Relaxed structures: I4/mmm In(101) on Cm ScAl3N4(010) [wurtzite (11-20)]

6 cells of In(101) on 1 of ScAl3N4(010), with [13-1] along [001]; the film is strained by +1.5% and −2.5% in the plane and +1.2% along its normal. The learned potential PET-MAD placed the film on the substrate, for up to three pairs of terminations. DFT then relaxed up to 6 Å on each side of the interface, with the rest of the substrate held and the rest of the film rigid, and the same atoms of each slab alone.

The interface (Al36In30N48Sc12), relaxed in r2SCAN+rVV10:
126
Lattice="5.592 0 0 0.0003 10.1111 0 0 0 44.8" pbc="T T F"
Sc 2.716 4.989 6.819
N 4.553 9.406 6.9
N 4.642 4.471 7.102
N 2.858 1.934 7.185
N 2.779 6.927 7.18
Al 3.014 0.13 7.269
Al 4.407 7.66 7.303
Al 4.484 2.709 7.396
N 1.727 4.414 8.513
Sc 0.026 10.06 8.495
Al 1.829 2.548 8.64
Al 5.574 5.096 8.592
N 0.002 7.06 8.647
Al 1.869 7.601 8.635
N 2.005 9.515 8.633
N 0.006 2.033 8.69
Al 2.841 0.035 10.239
N 2.82 2.008 10.244
N 4.776 4.523 10.236
Sc 2.772 5.04 10.171
N 4.581 9.48 10.171
Al 4.686 2.615 10.281
N 2.784 7.117 10.259
Al 4.636 7.603 10.265
N 0.002 2.079 11.825
Al 1.863 2.544 11.825
N 1.758 4.414 11.825
Al 0.037 5.108 11.825
N 0.039 7.068 11.825
Al 1.907 7.681 11.825
N 1.998 9.583 11.825
Sc 0.002 10.11 11.825
Al 2.833 0.052 13.426
N 2.835 2.012 13.426
Al 4.702 2.625 13.426
N 4.794 4.527 13.426
Sc 2.797 5.054 13.426
N 2.798 7.134 13.426
Al 4.659 7.6 13.426
N 4.554 9.47 13.426
N 0.002 2.079 15.027
Al 1.863 2.544 15.027
N 1.758 4.414 15.027
Al 0.037 5.108 15.027
N 0.039 7.068 15.027
Al 1.907 7.681 15.027
N 1.998 9.583 15.027
Sc 0.002 10.11 15.027
Al 2.833 0.052 16.627
N 2.835 2.012 16.627
Al 4.702 2.625 16.627
N 4.794 4.527 16.627
Sc 2.797 5.054 16.627
N 2.798 7.134 16.627
Al 4.659 7.6 16.627
N 4.554 9.47 16.627
N 0.002 2.079 18.228
Al 1.863 2.544 18.228
N 1.758 4.414 18.228
Al 0.037 5.108 18.228
N 0.039 7.068 18.228
Al 1.907 7.681 18.228
N 1.998 9.583 18.228
Sc 0.002 10.11 18.228
Al 2.835 0.054 19.829
N 2.826 2.018 19.828
Al 4.696 2.608 19.812
N 4.787 4.517 19.82
N 2.804 7.109 19.802
Al 4.653 7.609 19.812
Sc 2.79 5.028 19.853
N 4.571 9.484 19.864
N 5.577 2.028 21.383
Al 1.826 2.529 21.41
Al 0.025 5.103 21.413
N 0.027 7.074 21.404
Al 1.898 7.661 21.366
N 1.99 9.564 21.41
N 1.752 4.407 21.485
Sc 5.576 10.064 21.53
N 2.805 7.054 22.941
Al 2.778 0.03 23.044
N 2.802 1.991 23.02
Al 4.664 2.56 22.962
N 4.756 4.457 22.975
Al 4.624 7.587 23.002
Sc 2.773 4.984 23.135
N 4.501 9.447 23.177
Al 1.764 7.667 24.345
N 5.587 1.934 24.443
Al 1.745 2.506 24.525
Al 0.01 5.069 24.524
N 0.07 6.933 24.454
N 1.783 9.492 24.489
N 1.689 4.353 24.772
Sc 5.458 10.072 24.88
In 4.944 2.873 26.474
In 2.818 5.121 26.558
In 4.826 7.302 26.604
In 2.45 9.237 26.783
In 2.184 2.062 27.417
In 5.278 0.119 28.019
In 0.649 5.832 28.814
In 3.228 4.265 29.666
In 0.371 2.865 29.917
In 3.166 0.825 30.043
In 3.752 7.247 30.128
In 1.006 8.635 30.181
In 1.783 0.343 32.716
In 4.579 2.028 32.716
In 1.783 3.713 32.716
In 4.579 5.398 32.716
In 1.783 7.084 32.716
In 4.58 8.769 32.716
In 5.499 0.371 35.383
In 2.703 2.057 35.383
In 5.5 3.742 35.383
In 2.703 5.427 35.383
In 5.5 7.112 35.383
In 2.704 8.797 35.383
In 3.614 0.386 38.106
In 0.818 2.071 38.106
In 3.614 3.756 38.106
In 0.819 5.441 38.106
In 3.614 7.127 38.106
In 0.819 8.812 38.106

The strained slab of I4/mmm In(101) alone (In30), relaxed in r2SCAN+rVV10:
30
Lattice="5.592 0 0 0.0003 10.1111 0 0 0 24" pbc="T T F"
In 5.452 0.308 6.641
In 2.658 1.998 6.644
In 5.454 3.681 6.643
In 2.656 5.369 6.645
In 5.45 7.05 6.643
In 2.655 8.738 6.644
In 3.637 0.299 9.363
In 0.841 1.983 9.363
In 3.638 3.67 9.364
In 0.842 5.352 9.365
In 3.638 7.041 9.365
In 0.841 8.724 9.363
In 1.67 0.308 11.986
In 4.466 1.993 11.986
In 1.67 3.678 11.986
In 4.466 5.363 11.986
In 1.67 7.048 11.986
In 4.466 8.734 11.986
In 5.386 0.336 14.653
In 2.59 2.022 14.653
In 5.386 3.707 14.653
In 2.59 5.392 14.653
In 5.386 7.077 14.653
In 2.59 8.762 14.653
In 3.501 0.351 17.376
In 0.705 2.036 17.376
In 3.501 3.721 17.376
In 0.705 5.406 17.376
In 3.501 7.092 17.376
In 0.705 8.777 17.376
